Relaxed surfaces of MnMgGa2 (P4/mmm)

Miller indices refer to the conventional cell with roughly a = 2.9 Å, c = 7.7 Å. A slab's termination, or an adsorbate's site, needn't be the most stable one. Unless it was free, the lattice is the bulk crystal's, which may come from another functional.

A (102) slab (20 Ga, 10 Mg and 10 Mn atoms), relaxed in r2SCAN:
40
Lattice="2.8812 0 0 0 19.4176 0 0 0 23.7955" pbc="T T F"
Ga 1.441 0.5 7.07
Mg 0 3.139 7.054
Ga 1.441 10.208 7.07
Mg 0 12.848 7.054
Ga 1.441 5.633 7.314
Mn 0 7.888 7.277
Ga 1.441 15.342 7.314
Mn 0 17.597 7.277
Mg 0 1.444 9.512
Ga 1.441 8.583 9.498
Mg 0 11.152 9.512
Ga 1.441 18.292 9.498
Ga 1.441 4.024 9.615
Ga 1.441 13.733 9.615
Mn 0 6.297 9.663
Mn 0 16.006 9.663
Ga 1.441 2.313 11.929
Mn 0 4.578 11.898
Ga 1.441 6.844 11.867
Mg 0 9.433 11.898
Ga 1.441 12.022 11.929
Mn 0 14.287 11.898
Ga 1.441 16.553 11.867
Mg 0 19.142 11.898
Mn 0 2.86 14.133
Mn 0 12.569 14.133
Ga 1.441 5.133 14.181
Ga 1.441 14.842 14.181
Ga 1.441 0.574 14.297
Mg 0 7.713 14.284
Ga 1.441 10.283 14.297
Mg 0 17.422 14.284
Mn 0 1.269 16.519
Ga 1.441 3.524 16.482
Mn 0 10.978 16.519
Ga 1.441 13.233 16.482
Mg 0 6.018 16.742
Ga 1.441 8.657 16.725
Mg 0 15.727 16.742
Ga 1.441 18.366 16.725

A (001) slab (8 Ga, 4 Mg and 4 Mn atoms), relaxed in r2SCAN with the first 6 atoms held:
16
Lattice="2.8812 0 0 0 5.7625 0 0 0 27.8255" pbc="T T F"
Mn 0 0 11.067
Mn 0 2.881 11.067
Ga 1.441 1.441 12.852
Ga 1.441 4.322 12.852
Mg 0 0 14.974
Mg 0 2.881 14.974
Mg 0.583 0 6.995
Mg 2.298 2.881 6.995
Ga 1.441 1.441 9.314
Ga 1.441 4.322 9.314
Ga 1.441 1.441 17.119
Ga 1.441 4.322 17.119
Mn 0.001 0 18.895
Mn 2.88 2.881 18.895
Ga 1.441 1.441 20.617
Ga 1.441 4.322 20.617

A (110) slab (24 Ga, 12 Mg and 12 Mn atoms), relaxed in r2SCAN:
48
Lattice="4.0747 0 0 0 15.6275 0 0 0 24.5067" pbc="T T F"
Mg 0 3.907 6.876
Mg 0 11.721 6.876
Ga 2.037 1.769 7.148
Ga 2.037 6.045 7.148
Ga 2.037 9.582 7.148
Ga 2.037 13.859 7.148
Mn 0 0 7.175
Mn 0 7.814 7.175
Mg 2.037 3.907 9.117
Mg 2.037 11.721 9.117
Mn 2.037 0 9.211
Ga 0 1.81 9.159
Ga 0 6.004 9.159
Mn 2.037 7.814 9.211
Ga 0 9.623 9.159
Ga 0 13.818 9.159
Mn 0 0 11.234
Ga 2.037 1.796 11.224
Mg 0 3.907 11.217
Ga 2.037 6.018 11.224
Mn 0 7.814 11.234
Ga 2.037 9.609 11.224
Mg 0 11.721 11.217
Ga 2.037 13.832 11.224
Mn 2.037 0 13.273
Ga 0 1.796 13.283
Mg 2.037 3.907 13.289
Ga 0 6.018 13.283
Mn 2.037 7.814 13.273
Ga 0 9.609 13.283
Mg 2.037 11.721 13.289
Ga 0 13.832 13.283
Mn 0 0 15.296
Ga 2.037 1.81 15.348
Ga 2.037 6.004 15.348
Mn 0 7.814 15.296
Ga 2.037 9.623 15.348
Ga 2.037 13.818 15.348
Mg 0 3.907 15.389
Mg 0 11.721 15.389
Mn 2.037 0 17.332
Mn 2.037 7.814 17.332
Ga 0 1.769 17.359
Ga 0 6.045 17.359
Ga 0 9.582 17.359
Ga 0 13.859 17.359
Mg 2.037 3.907 17.63
Mg 2.037 11.721 17.63

A (111) slab (24 Ga, 12 Mg and 12 Mn atoms), relaxed in r2SCAN:
48
Lattice="4.0747 0 0 0 16.15 0 0 0 26.1486" pbc="T T F"
Mg 0 12.517 7.126
Ga 2.037 14.253 7.715
Ga 0 6.251 7.895
Mn 0 15.884 8.11
Mn 2.037 7.993 8.283
Mg 0 3.508 8.385
Ga 2.037 1.461 8.468
Ga 0 9.739 8.501
Mg 2.037 11.697 9.094
Ga 2.037 5.775 9.662
Ga 0 13.746 9.76
Mn 2.037 15.496 10.125
Mn 0 7.621 10.223
Ga 0 1.163 10.408
Ga 2.037 9.328 10.613
Mg 2.037 3.239 10.783
Mg 0 11.283 11.196
Ga 0 5.306 11.527
Ga 2.037 13.332 11.72
Mn 2.037 7.088 12.136
Mn 0 15.104 12.083
Ga 2.037 0.7 12.45
Ga 0 8.798 12.654
Mg 0 2.759 12.891
Mg 2.037 10.821 13.257
Ga 2.037 4.782 13.494
Ga 0 12.88 13.698
Mn 0 6.492 14.013
Mn 2.037 14.625 14.065
Ga 0 0.248 14.429
Ga 2.037 8.274 14.622
Mg 2.037 2.297 14.952
Mg 0 10.341 15.366
Ga 0 4.252 15.536
Ga 2.037 12.417 15.74
Mn 2.037 5.959 15.926
Mn 0 14.234 16.024
Ga 2.037 15.984 16.389
Ga 0 7.805 16.487
Mg 0 1.883 17.055
Ga 2.037 3.841 17.648
Ga 0 12.119 17.681
Mg 2.037 10.072 17.763
Mn 0 5.587 17.866
Mn 2.037 13.846 18.039
Ga 2.037 7.329 18.253
Ga 0 15.477 18.434
Mg 2.037 1.063 19.022

A (001) slab (16 Ga, 8 Mg and 8 Mn atoms), relaxed in r2SCAN:
32
Lattice="4.0747 0 0 0 8.1494 0 0 0 29.9475" pbc="T T F"
Mg 2.037 2.159 7.442
Mg 0 8.027 7.442
Ga 2.037 4.177 9.263
Ga 0 6.01 9.263
Ga 0 2.123 9.356
Ga 2.037 8.064 9.356
Mn 2.037 2.067 11.034
Mn 0 8.12 11.034
Mn 0 4.104 11.105
Mn 2.037 6.083 11.105
Ga 2.037 0.011 12.829
Ga 0 2.026 12.829
Ga 2.037 4.067 12.871
Ga 0 6.119 12.871
Mg 0 0.001 14.963
Mg 2.037 2.037 14.963
Mg 0 4.075 14.986
Mg 2.037 6.111 14.986
Ga 0 2.045 17.078
Ga 2.037 4.086 17.119
Ga 0 6.101 17.119
Ga 2.037 8.142 17.078
Mn 0 0.029 18.843
Mn 2.037 2.008 18.843
Mn 0 4.045 18.914
Mn 2.037 6.142 18.914
Ga 2.037 3.989 20.592
Ga 0 6.197 20.592
Ga 2.037 0.102 20.686
Ga 0 1.935 20.686
Mg 0 3.952 22.507
Mg 2.037 6.234 22.507
